Relaxed structures: amorphous Ga25Si11Se36S28

A learned potential made each cell by melting and quenching, and DFT then relaxed it at 0 K.

A cell of the glass, with its volume free (Ga24S27Se35Si11), relaxed in r2SCAN+rVV10:
97
Lattice="13.5121 0 0 0 13.5121 0 0 0 13.5121" pbc="T T T"
S 10.844 0.371 0.134
Ga 2.878 9.17 0.486
Se 7.246 12.878 0.708
Se 7.745 8.98 0.836
Se 11.341 8.043 0.852
Si 9.972 9.871 0.951
Ga 11.856 2.078 1.085
Se 4.591 10.987 1.068
Ga 2.906 12.801 1.202
Se 2.774 4.302 1.433
Ga 9.414 13.171 1.707
Se 10.557 4.059 1.835
Se 6.758 2.925 1.934
S 0.889 12.084 1.893
Ga 6.147 0.705 2.335
S 3.763 0.901 2.612
S 13.489 2.153 2.584
Se 1.927 8.604 2.583
S 6.118 6.284 2.669
Se 10.163 11.086 2.742
Ga 8.822 2.898 3.059
Ga 7.768 7.666 3.104
Se 13.376 6.176 3.224
Si 1.386 10.636 3.351
Ga 12.479 3.974 3.453
Ga 5.269 10.997 3.466
S 9.702 0.853 3.7
Se 9.851 7.432 4.153
S 6.842 9.545 4.341
S 6.271 12.99 4.293
Ga 6.293 5.084 4.515
Ga 3.225 0.108 4.736
Se 13.138 10.335 4.727
S 4.694 3.553 4.778
Se 3.232 11.163 4.79
S 3.095 6.651 4.921
S 8.206 3.934 5.032
Si 1.046 6.069 5.156
Ga 8.385 13.254 5.302
Se 0.97 0.74 5.37
Ga 9.793 5.49 5.586
Se 11.622 3.829 5.736
S 1.375 4.027 5.775
Si 3.363 4.75 5.849
S 9.33 11.286 5.912
Ga 13.414 12.209 6.154
S 6.665 6.434 6.542
Ga 6.388 8.762 6.473
S 0.09 7.264 6.61
S 3.987 1.036 6.699
Se 8.049 1.342 7.038
S 11.786 13.498 7.119
Ga 12.235 5.631 7.412
S 5.951 11.716 7.509
Se 4.297 8.718 7.6
Si 10.509 11.903 7.557
Ga 1.941 0.482 7.668
Ga 5.967 0.468 7.797
S 1.542 11.706 7.811
Se 9.967 6.06 7.874
Se 11.736 10.035 8.018
Se 3.785 4.838 8.107
Si 5.112 6.648 8.085
Se 8.182 9.102 8.264
Si 7.345 11.15 8.977
Se 9.133 12.583 9.331
S 1.454 1.832 9.35
S 7.627 3.749 9.39
Se 0.167 5.128 9.398
Ga 13.485 11.024 9.362
S 10.875 2.268 9.576
Se 5.257 0.899 10.028
S 5.847 6.561 10.07
Se 11.296 7.781 10.411
Ga 6.941 8.479 10.367
Se 1.501 9.182 10.428
Si 9.292 3.184 10.644
Ga 12.071 3.857 10.666
Si 6.556 2.559 10.788
Ga 0.083 7.168 10.833
Se 6.381 10.68 10.996
Se 12.641 12.432 11.032
Ga 0.696 0.635 11.087
S 3.309 4.229 11.568
S 10.262 4.737 11.725
S 8.185 1.947 12.016
Si 10.486 8.476 12.317
Se 13.327 2.582 12.43
Se 5.351 3.659 12.46
Se 8.276 7.481 12.52
S 10.129 10.577 12.463
Se 2.8 0.529 12.613
Se 1.229 10.203 12.575
Se 0.55 6.262 13.001
Se 4.229 7.421 13.091
Ga 2.172 2.804 13.199
Si 2.751 5.725 13.159

A cell of the glass, with its volume free (Ga26S29Se37Si11), relaxed in r2SCAN+rVV10:
103
Lattice="13.817 0 0 0 13.817 0 0 0 13.817" pbc="T T T"
S 12.813 1.626 0.119
S 2.928 10.867 0.228
Ga 8.924 5.361 0.312
S 11.84 9.556 0.347
Se 6.554 10.285 0.438
Si 12.58 13.38 0.41
Ga 5.751 2.131 0.624
Ga 1.997 7.25 0.925
Se 10.466 12.67 1.006
S 2.416 1.914 1.082
Se 1.208 4.93 1.297
Se 8.049 1.9 1.435
Si 4.491 10.183 1.421
Se 4.101 0.505 1.569
Se 5.138 4.355 1.579
S 0.167 12.877 1.929
Ga 0.298 1.306 1.953
S 0.5 8.489 2.065
Se 4.018 8.064 2.251
Ga 2.947 3.714 2.491
Se 8.984 4.307 2.504
Se 11.339 6.086 2.466
Se 8.813 8.838 2.975
Ga 13.406 5.067 3.158
Se 4.838 11.324 3.383
Ga 6.748 4.749 3.483
Ga 2.105 9.025 3.524
Se 13.05 2.625 3.706
Se 2.51 11.514 3.876
Se 8.258 12.324 3.854
Ga 10.577 7.688 4.077
S 6.095 6.738 4.514
Se 3.223 2.959 4.665
S 11.633 12.763 4.751
S 0.799 5.69 4.89
S 9.599 1.725 5.032
Ga 7.823 8.524 5.091
S 12.199 8.993 5.054
Si 9.686 13.459 5.257
Ga 0.986 2.645 5.363
Se 6.635 3.481 5.499
S 2.165 8.542 5.767
Ga 13.793 7.504 5.924
Si 7.29 12.046 5.902
Se 5.529 13.516 5.901
S 1.254 0.322 6.02
Se 9.42 6.973 6.125
Si 5.785 5.466 6.259
Ga 2.148 10.805 6.251
S 6.725 10.04 6.398
Ga 13.003 13.183 6.475
Se 3.648 5.423 6.996
Ga 9.05 2.573 7.066
S 8.858 12.898 7.138
Ga 11.128 8.424 7.177
Se 13.707 10.979 7.24
S 10.779 4.001 7.305
S 0.665 3.303 7.562
S 6.771 6.32 7.922
Ga 1.637 1.281 8.107
Se 12.9 7.158 8.059
Se 3.343 11.587 8.182
Ga 4.983 13.531 8.201
S 10.15 10.183 8.26
Se 12.115 0.321 8.55
Ga 12.32 2.946 8.48
Se 7.278 2.518 8.616
Si 4.778 6.402 8.725
S 3.793 1.69 8.761
Se 4.316 8.551 9.172
Ga 1.178 11.51 9.264
Se 0.342 0.067 9.811
S 1.5 6.108 9.887
Se 6.389 12.649 9.871
Se 9.736 5.51 10.14
Si 9.751 9.525 10.221
Ga 7.523 0.852 10.302
S 4.876 5.061 10.38
Ga 2.334 8.176 10.431
Se 7.679 8.464 10.359
Se 12.934 3.207 10.717
S 11.574 8.609 10.746
Se 1.02 10.024 11.07
Ga 3.658 1.775 11.153
Si 2.92 5.3 11.195
Se 9.665 0.901 11.353
Ga 11.554 4.894 11.524
Si 8.472 6.721 11.549
Se 9.289 11.181 11.741
S 2.708 13.637 11.743
Se 5.9 2.067 12.037
S 2.383 3.459 12.037
S 12.766 12.334 12.373
Se 3.275 7.151 12.666
Se 6.962 5.563 12.829
S 12.828 6.396 12.821
Si 11.524 8.008 12.766
Si 11.079 11.281 13.127
Ga 9.281 2.212 13.169
S 9.466 7.534 13.349
Ga 3.984 12.747 13.343
S 10.637 3.972 13.537
Se 6.39 12.533 13.505

A cell of the glass, with its volume free (Ga24S27Se35Si11), relaxed in r2SCAN+rVV10:
97
Lattice="13.735 0 0 0 13.735 0 0 0 13.735" pbc="T T T"
S 3.212 5.726 0.129
Se 12.236 7.217 0.149
Se 8.764 9.29 0.164
Ga 11.145 9.513 0.263
S 5.888 0.229 0.453
Se 6.111 4.04 0.737
Ga 10.914 0.886 0.903
Ga 8.523 6.949 0.933
Se 1.181 8.912 0.943
Se 2.043 12.617 1.036
Se 6.207 7.515 1.366
Si 4.766 5.843 1.602
Ga 4.352 12.673 1.605
S 12.823 0.228 1.827
Ga 5.274 2.03 1.809
Se 4.61 10.309 1.796
S 10.27 3.052 1.911
Si 2.363 10.561 1.962
S 3.05 2.004 2.055
Se 9.299 13.316 2.283
Ga 11.662 6.562 2.501
Se 11.573 10.103 2.665
Si 13.721 9.128 2.899
Se 0.301 3.618 3.112
Se 9.431 6.793 3.104
Ga 11.558 12.635 3.149
Se 11.814 4.136 3.339
Ga 9.094 1.732 3.431
Se 3.503 5.659 3.447
Se 6.716 2.373 3.73
S 13.329 7.294 3.843
Si 2.942 1.059 3.986
S 4.393 13.17 3.958
Se 1.448 10.398 4.078
S 1.083 0.17 4.378
Se 5.506 8.941 5.047
Ga 6.182 0.441 5.106
Ga 0.814 2.298 5.167
Ga 4.208 6.979 5.293
Se 7.819 12.364 5.298
S 3.101 2.548 5.471
Se 11.849 12.57 5.497
Se 9.727 2.21 5.618
Ga 9.83 13.636 6.097
Se 8.271 7.413 6.353
S 5.509 5.006 6.488
S 13.126 2.902 6.781
Se 2.342 6.966 6.799
Se 5.458 0.742 7.326
Ga 5.455 9.463 7.355
Se 0.126 10.131 7.378
Si 6.942 6.198 7.647
Ga 7.168 12.912 7.625
S 11.625 7.218 7.749
Se 10.243 10.302 7.819
Se 3.543 10.665 8.179
Se 4.394 4.186 8.265
Ga 9.521 7.984 8.336
S 9.207 0.038 8.367
Ga 1.87 8.912 8.426
Si 12.177 9.115 8.4
S 1.283 0.51 8.515
Si 0.147 2.261 8.638
S 6.847 10.876 8.655
Se 8.179 4.698 8.758
S 5.682 7.571 8.789
Ga 3.586 6.457 8.853
Ga 9.9 11.944 9.581
S 11.943 2.26 9.758
Se 1.002 4.059 9.822
S 12.14 12.532 9.917
Ga 6.356 3.894 10.064
Ga 4.985 11.067 10.168
Se 2.159 7.57 10.363
Se 8.733 7.686 10.54
S 11.429 5.629 10.644
S 12.307 9.037 10.553
Ga 1.713 13.363 10.62
S 4.106 13.18 10.707
Si 12.741 3.98 10.881
S 1.332 11.116 10.914
Se 7.089 1.859 10.974
Si 12.986 10.95 11.164
S 5.529 5.584 11.359
Ga 12.184 0.568 11.478
Ga 7.78 9.649 11.533
Se 8.565 11.896 11.492
S 5.513 9.673 11.816
Ga 5.152 1.034 12.028
Se 3.379 2.63 12.169
Se 0.606 0.834 12.361
S 10.272 0.993 12.521
Si 11.109 5.502 12.745
Si 4.517 4.45 12.78
Se 12.671 3.822 13.153
S 9.084 5.286 13.18
S 12.35 11.23 13.159

A cell of the glass, with its volume free (Ga26S29Se37Si11), relaxed in r2SCAN+rVV10:
103
Lattice="13.9114 0 0 0 13.9114 0 0 0 13.9114" pbc="T T T"
Se 12.65 5.886 0.322
Si 10.316 10.971 0.445
Se 2.567 5.118 0.487
S 10.003 8.947 0.721
S 0.733 9.024 0.825
S 11.126 1.391 1.075
S 6.41 5.548 1.096
S 12.126 11.797 1.169
Se 4.067 0.491 1.27
Ga 4.716 4.089 1.341
Ga 1.548 13.907 1.294
Si 13.689 7.355 1.683
Se 8.871 12.446 1.663
Si 10.974 13.394 2.025
Se 0.667 1.876 2.423
Se 9.203 5.005 2.432
Ga 11.547 5.538 2.433
Ga 1.835 9.821 2.622
S 2.306 12.041 2.612
Se 1.343 5.933 2.717
Se 7.405 8.766 2.703
Si 12.335 1.729 2.813
S 3.823 8.5 2.897
Se 6.752 1.85 3.18
Si 4.502 1.611 3.312
S 3.707 3.553 3.297
Se 12.296 7.653 3.436
Ga 8.119 10.976 3.604
Ga 8.217 6.737 3.768
S 11.666 0.002 3.948
Se 5.932 11.866 3.853
Se 12.01 3.669 3.994
Ga 5.487 9.584 4.074
S 6.168 5.812 4.367
Ga 2.464 7.411 4.399
Ga 6.61 3.576 4.85
Ga 2.256 12.569 4.843
Se 0.95 9.348 4.891
S 3.76 0.5 5.039
Se 9.633 10.866 5.374
S 1.22 3.454 5.456
Se 9.555 7.078 5.768
Se 2.8 10.466 5.936
Se 0.456 13.503 6.02
Se 8.728 3.272 6.086
Ga 1.853 1.458 6.242
S 6.072 8.962 6.283
Ga 5.525 6.693 6.411
Ga 8.411 9.145 6.418
S 5.153 3.123 6.482
Se 13.144 6.356 6.614
Se 3.105 6.704 6.572
S 7.579 13.87 6.834
Ga 1.056 4.953 7.105
Ga 8.806 5.326 7.309
Ga 6.946 2.092 7.381
S 4.091 12.734 8.091
S 10.737 12.757 8.228
Se 12.865 2.182 8.35
Se 6.621 5.768 8.366
Se 11.29 8.907 8.377
S 2.541 1.698 8.518
Si 8.848 13.616 8.496
Ga 11.976 6.404 8.677
Se 8.923 9.31 8.844
S 0.682 9.232 8.893
Se 10.188 4.971 9.161
S 1.411 4.689 9.295
S 9.398 1.564 9.435
Si 2.768 13.629 9.447
Si 0.825 2.686 9.527
Ga 11.56 0.565 9.559
Ga 5.487 13.744 9.645
Se 6.09 2.216 9.661
Se 5.277 9.153 9.711
Ga 7.156 7.703 9.797
Se 7.371 12.266 9.791
S 0.79 12.874 9.769
Si 12.975 8.755 10.193
Ga 1.135 10.68 10.612
S 12.794 6.772 10.768
Ga 7.949 1.981 11.226
S 2.421 7.234 11.227
S 3.853 13.894 11.219
Si 3.885 8.798 11.492
S 1.012 2.331 11.575
Se 4.862 4.71 11.705
Ga 0.205 0.218 11.797
Se 11.775 0.182 11.84
Se 13.043 10.229 11.849
S 3.042 10.676 11.809
Se 8.283 7.2 11.867
Se 9.843 11.174 12.098
Ga 7.69 12.362 12.244
Se 8.859 3.905 12.273
Si 3.637 6.367 12.715
Ga 6.96 5.205 12.838
Ga 8.316 9.331 13.038
Se 7.583 0.615 13.092
S 4.782 8.035 13.305
S 1.121 12.829 13.361
Se 6.468 10.743 13.491
Se 4.334 2.356 13.647

A cell of the glass, with its volume free (Ga24S27Se35Si11), relaxed in r2SCAN+rVV10:
97
Lattice="13.619 0 0 0 13.619 0 0 0 13.619" pbc="T T T"
Se 7.794 12.408 0.041
Se 12.244 3.325 0.106
Ga 11.676 13.424 0.135
Se 3.537 12.971 0.187
S 4.6 9.249 0.315
Ga 2.706 10.762 0.252
S 6.956 2.189 0.537
S 6.283 5.955 0.53
Se 12.022 7.847 0.58
Ga 9.518 10.787 0.725
Se 2.309 6.52 1.245
Ga 1.743 0.136 1.516
Si 7.615 0.402 1.558
Se 0.931 10.013 1.625
Ga 8.094 5.538 1.803
Ga 4.577 5.931 1.918
Se 1.32 2.396 2.459
Si 5.189 9.368 2.502
Se 11.541 0.175 2.58
Ga 12.53 2.432 2.574
Si 6.357 2.652 2.554
Ga 11.061 8.44 2.729
S 7.202 9.864 2.676
Se 4.272 3.677 2.819
S 10.319 10.544 2.828
Se 9.223 0.534 3.19
S 6.242 0.603 3.239
S 4.348 11.115 3.278
Se 9.268 6.869 3.532
Ga 2.182 10.626 3.526
Se 7.914 3.882 3.562
S 4.973 7.526 3.601
Se 0.93 12.733 3.587
Se 12.89 7.35 3.824
S 11.866 4.083 3.876
Ga 7.357 8.156 4.182
Ga 1.524 1.22 4.654
S 2.277 9.127 5.247
Ga 3.702 3.834 5.36
Se 1.77 5.372 5.399
Ga 13.541 8.753 5.52
Ga 13.292 3.912 5.638
Se 3.633 1.495 5.661
S 12.69 10.757 5.913
S 0.074 1.8 6.254
S 5.139 5.213 6.45
Se 6.703 8.507 6.411
Se 6.684 1.871 6.604
S 10.163 1.855 6.822
S 8.416 5.058 7.049
S 5.074 11.482 7.002
S 9.353 12.259 6.998
Ga 3.331 10.045 7.068
Si 6.559 3.99 7.414
Se 10.258 8.375 7.445
Se 12.142 4.931 7.565
Ga 2.049 6.563 7.693
Se 13.574 7.801 7.85
Ga 8.156 7.341 7.895
Ga 13.458 10.258 7.948
Si 10.356 0.152 8.061
Ga 10.076 3.736 8.085
Se 12.604 13.229 8.251
S 3.734 8.075 8.356
Ga 9.863 10.532 8.356
Si 5.79 1.41 8.71
Se 1.891 11.24 8.658
Si 4.993 12.359 8.948
S 3.832 0.584 8.959
Se 2.237 4.475 8.962
S 6.851 13.329 9.383
Se 6.105 3.478 9.621
Ga 13.448 4.467 9.556
Se 11.998 11.318 9.554
S 9.772 0.31 10.106
Se 7.189 7.136 10.087
Ga 3.033 9.563 10.054
S 9.962 4.079 10.277
Se 8.475 10.665 10.301
S 13.201 2.193 10.433
Se 4.844 10.945 10.724
Ga 10.85 2.13 10.777
S 10.656 7.698 11.003
Si 8.693 8.56 10.99
Ga 2.163 5.155 11.365
Se 13.533 5.929 11.409
S 4.009 6.485 11.656
Se 1.72 9.173 12.073
Si 0.352 2.246 12.454
Se 2.42 3.035 12.591
Se 11.382 11.282 12.918
S 0.277 0.189 13.132
S 10.653 1.867 13.13
Si 10.213 7.248 13.061
Si 3.186 7.675 13.172
Se 8.364 8.692 13.34
Se 9.49 5.157 13.473

A cell of the glass, with its volume free (Ga26S29Se37Si11), relaxed in r2SCAN+rVV10:
103
Lattice="14.0703 0 0 0 14.0703 0 0 0 14.0703" pbc="T T T"
S 11.721 1.356 0.096
Se 0.185 3.819 0.399
Se 5.797 4.329 0.352
Ga 5.985 12.982 0.398
S 0.884 0.184 0.562
Si 2.842 0.922 0.918
S 6.72 0.959 1.011
Se 6.873 10.998 1.329
S 3.72 12.947 1.372
S 4.049 8.782 1.583
Ga 12.497 4.508 1.817
S 12.376 6.835 1.751
Se 10.195 3.78 1.979
Ga 0.448 7.776 2.025
Se 3.192 2.34 2.608
Se 0.222 10.056 2.844
Se 1.767 6.038 2.946
S 10.647 10.039 3.016
Ga 3.718 7.281 3.319
S 5.866 6.411 3.523
Se 4.323 12.664 3.558
Se 11.563 1.09 3.848
Se 8.343 12.855 3.772
Si 10.923 3.226 4.029
Ga 11.693 6.549 3.98
Se 0.595 13.667 4.001
Ga 2.778 0.553 4.087
Se 9.338 6.474 4.122
Si 12.476 9.715 4.093
S 12.708 4.432 4.288
Ga 9.308 8.741 4.265
S 6.272 1.612 4.398
Si 6.361 13.591 4.598
Se 7.058 9.536 4.841
Si 5.745 7.473 5.319
S 12.614 8.068 5.375
S 3.851 8.358 5.354
Se 12.134 11.543 5.496
S 4.147 4.157 5.649
Se 9.359 3.358 5.72
Ga 9.595 12.028 5.691
Si 5.039 2.306 6.025
S 0.193 0.226 6.1
Ga 12 0.887 6.146
S 3.198 1.111 6.268
S 5.801 12.516 6.32
Se 8.766 9.896 6.55
Se 2.097 11.218 7.036
Ga 13.947 12.194 6.993
Se 10.028 13.932 7.125
Se 6.642 6.664 7.233
Ga 3.784 13.156 7.225
S 11.257 5.943 7.519
Si 10.547 3.975 7.554
Ga 5.325 4.666 7.555
Se 6.29 2.419 7.843
Se 12.506 2.668 7.787
S 0.969 4.924 8.317
S 3.011 7.84 8.774
Ga 13.09 5.924 8.905
Se 9.023 3.51 9.167
Se 13.701 13.153 9.21
Se 7.566 13.207 9.345
Si 2.465 5.906 9.449
Ga 1.925 12.093 9.37
Ga 9.902 13.112 9.413
Se 13.114 8.195 9.54
Se 3.797 13.466 9.541
Se 4.14 4.437 9.693
Se 10.798 10.875 9.912
Ga 1.29 8.445 10.087
Ga 12.509 2.324 10.325
Se 8.665 7.117 10.41
S 6.668 5.925 10.579
Ga 9.994 5.006 10.713
Se 10.576 0.922 10.829
Ga 13.006 11.466 10.857
Se 12.352 4.72 10.986
Se 1.285 10.592 11.158
Se 0.381 1.589 11.498
S 1.671 6.357 11.479
S 7.529 10.107 11.463
Ga 7.329 12.461 11.527
S 6.71 2.231 11.769
Ga 5.426 7.077 12.2
Ga 9.724 10.524 12.173
Se 4.259 9.227 12.252
Ga 7.16 4.318 12.432
S 5.313 12.819 12.369
Ga 11.218 13.712 12.775
Ga 8.996 7.231 12.869
S 9.318 4.886 12.957
Se 3.425 5.841 13.013
Se 12.735 11.945 13.113
S 9.171 12.585 13.065
S 3.65 1.628 13.175
Se 10.697 8.748 13.377
Ga 6.419 9.78 13.466
Si 5.697 2.137 13.647
Si 13.732 1.746 13.69
S 6.946 7.511 13.901
S 0.966 8.392 13.885
Si 3.011 8.15 13.993
